Relaxed surfaces of YAu6Hf (P21/m)

Miller indices refer to the conventional cell with roughly a = 4.9 Å, b = 6.1 Å, c = 9.8 Å, beta = 90.2°. A slab's termination, or an adsorbate's site, needn't be the most stable one. Unless it was free, the lattice is the bulk crystal's, which may come from another functional.

A (120) slab (36 Au, 6 Hf and 6 Y atoms), relaxed in r2SCAN:
48
Lattice="9.8443 0 0 0.0148 11.733 0 0 0 21.4827" pbc="T T F"
Au 1.339 9.283 7.741
Y 1.223 0.543 7.774
Au 1.215 3.539 7.809
Au 1.346 6.414 7.773
Au 6.07 9.32 7.801
Au 6.124 3.464 7.925
Au 6.067 6.386 7.942
Hf 6.131 0.528 8.147
Au 8.56 10.795 8.224
Au 3.691 4.908 8.306
Au 8.575 4.884 8.323
Au 3.72 1.941 8.406
Au 8.561 1.966 8.405
Y 8.633 7.83 8.442
Au 3.733 10.778 8.389
Hf 3.689 7.844 8.598
Au 1.291 1.92 10.407
Y 1.209 4.919 10.394
Hf 6.182 4.884 10.432
Au 6.154 7.831 10.429
Au 1.256 7.883 10.4
Au 1.325 10.774 10.353
Au 6.123 1.942 10.508
Au 6.114 10.759 10.474
Au 3.736 3.395 10.975
Au 3.76 6.311 11.009
Y 8.65 0.418 11.088
Hf 3.677 0.452 11.05
Au 8.568 3.417 11.076
Au 8.549 6.295 11.129
Au 3.72 9.239 11.054
Au 8.618 9.187 11.083
Hf 6.185 9.226 12.884
Y 1.24 9.24 13.04
Au 1.298 3.371 13.077
Au 6.139 3.396 13.077
Au 6.141 6.291 13.094
Au 6.168 0.428 13.177
Au 1.284 0.453 13.16
Hf 3.728 4.809 13.336
Au 1.314 6.274 13.258
Au 3.807 10.684 13.541
Au 3.736 1.873 13.557
Au 8.644 1.798 13.674
Y 8.636 4.794 13.709
Au 3.804 7.749 13.681
Au 8.535 7.787 13.742
Au 8.528 10.656 13.71

A (120) slab with O added as an adsorbate (36 Au, 6 Hf, 1 O and 6 Y atoms), relaxed in r2SCAN with the first 24 atoms held:
49
Lattice="9.8443 0 0 0.0148 11.733 0 0 0 21.4827" pbc="T T F"
Y 1.223 0.543 6.524
Au 1.346 6.414 6.523
Au 1.339 9.283 6.491
Au 1.215 3.539 6.559
Au 6.07 9.32 6.551
Au 6.124 3.464 6.675
Au 6.067 6.386 6.692
Hf 6.131 0.528 6.897
Au 8.56 10.795 6.974
Au 3.691 4.908 7.056
Au 8.575 4.884 7.073
Au 3.733 10.778 7.139
Au 3.72 1.941 7.156
Au 8.561 1.966 7.155
Y 8.633 7.83 7.192
Hf 3.689 7.844 7.348
Y 1.209 4.919 9.144
Au 1.256 7.883 9.15
Au 1.325 10.774 9.103
Au 1.291 1.92 9.157
Hf 6.182 4.884 9.182
Au 6.154 7.831 9.179
Au 6.114 10.759 9.224
Au 6.123 1.942 9.258
Y 8.646 0.412 9.813
Hf 3.681 0.451 9.805
Au 8.574 3.438 9.812
Au 3.754 6.334 9.751
Au 3.719 9.237 9.819
Au 8.615 9.182 9.836
Au 3.745 3.446 9.85
Au 8.556 6.309 9.914
Hf 6.173 9.239 11.632
Au 1.221 3.384 11.744
Au 6.182 3.424 11.746
Au 6.125 6.307 11.818
Y 1.227 9.25 11.793
Au 1.217 0.443 11.865
Au 6.169 0.431 11.869
Au 1.293 6.293 11.972
Au 3.697 1.787 12.221
Au 3.802 10.684 12.316
Au 8.61 1.82 12.374
Hf 3.708 4.792 12.4
Y 8.624 4.84 12.494
Au 3.797 7.78 12.474
Au 8.508 7.821 12.523
Au 8.518 10.675 12.454
O 3.74 3.708 13.837

A (120) slab with O added as an adsorbate (36 Au, 6 Hf, 1 O and 6 Y atoms), relaxed in r2SCAN with the first 24 atoms held:
49
Lattice="9.8443 0 0 0.0148 11.733 0 0 0 21.4827" pbc="T T F"
Y 1.223 0.543 6.524
Au 1.346 6.414 6.523
Au 1.339 9.283 6.491
Au 1.215 3.539 6.559
Au 6.07 9.32 6.551
Au 6.124 3.464 6.675
Au 6.067 6.386 6.692
Hf 6.131 0.528 6.897
Au 8.56 10.795 6.974
Au 3.691 4.908 7.056
Au 8.575 4.884 7.073
Au 3.733 10.778 7.139
Au 3.72 1.941 7.156
Au 8.561 1.966 7.155
Y 8.633 7.83 7.192
Hf 3.689 7.844 7.348
Y 1.209 4.919 9.144
Au 1.256 7.883 9.15
Au 1.325 10.774 9.103
Au 1.291 1.92 9.157
Hf 6.182 4.884 9.182
Au 6.154 7.831 9.179
Au 6.114 10.759 9.224
Au 6.123 1.942 9.258
Au 3.728 3.382 9.662
Hf 3.675 0.444 9.805
Y 8.645 0.42 9.814
Au 3.754 6.31 9.815
Au 8.566 6.325 9.81
Au 3.672 9.196 9.79
Au 8.607 3.445 9.864
Au 8.604 9.159 9.899
Hf 6.016 9.333 11.621
Au 1.321 3.291 11.802
Au 6.188 6.269 11.753
Au 1.222 0.239 11.881
Au 6.102 0.383 11.904
Au 6.47 3.334 11.859
Hf 4.05 4.551 12.046
Y 0.972 8.59 12.03
Au 3.71 1.756 12.306
Au 3.599 10.57 12.278
Au 8.755 1.81 12.41
Au 8.563 10.723 12.438
Y 8.892 5.167 12.475
Au 3.853 7.739 12.519
Au 2.006 5.75 13.026
Au 7.843 8.109 12.989
O 0.054 6.958 13.051
